Crystal record: Fr2RbNbTe4 (I-42m)

The starting structure is a guess, made by putting other elements into another crystal's structure, with its cell estimated from like compounds, by learned potentials and a fit to DFT's volumes.

How was it computed?
We optimised the atoms and lattice with plane-wave HSE06 in our DFT code, keeping the symmetry. We then ran r2SCAN+SOC (our DFT code) on the result. For comparison we relaxed it with r2SCAN (our DFT code).

Computing times, on virtual CPUs of a shared AMD EPYC server
Method | k-points | One run
HSE06 (our DFT code) | 4×4×4 | 96 s on 6 CPUs
HSE06 (VASP) | 4×4×4 | not given
r2SCAN (our DFT code) | 4×4×4 | 92 s on 1 CPU
r2SCAN+SOC (our DFT code) | 4×4×4 | 66 s on 4 CPUs
HSEsol (VASP) | 2×2×2 | not given
One run is the wall time to compute the 8-atom cell from scratch, at fixed geometry with those k-points, plus any analysis of its bands, orbitals and charges, which differs between methods.

Where are the atoms?
data_Fr2RbNbTe4
_symmetry_space_group_name_H-M 'I-42m'
_symmetry_Int_Tables_number 121
_cell_length_a 9.447
_cell_length_b 9.447
_cell_length_c 8.905
_cell_angle_alpha 90
_cell_angle_beta 90
_cell_angle_gamma 90
loop_
_atom_site_label
_atom_site_fract_x
_atom_site_fract_y
_atom_site_fract_z
Rb1 0 0 0
Nb1 0 0 0.5
Te1 0.1597 0.1597 0.3299
Fr1 0 0.5 0

Fr has 4 Te at 3.86 Å; Rb has 4 Te at 3.63 Å; Nb has 4 Te at 2.62 Å.

What does the calculation predict?
Property | HSE06 | r2SCAN | r2SCAN+SOC
Band gap (eV) | 1.93 | 1.50 | 1.39
Formation energy (eV/atom) | −0.893 | −0.973 | n/a
Volume per atom (Å³) | 49.67 | 49.05 | n/a
Harmonic-mean electron mass (m_e) | n/a | 0.846 | 0.834
Harmonic-mean hole mass (m_e) | n/a | 1.11 | 1.11

In HSE06 the gap is direct; the valence edge is mainly Te p; the conduction edge is mainly Nb d.

What is known of its stability?
At 0 K, PBEsol in our DFT code finds almost no stiffness against one strain.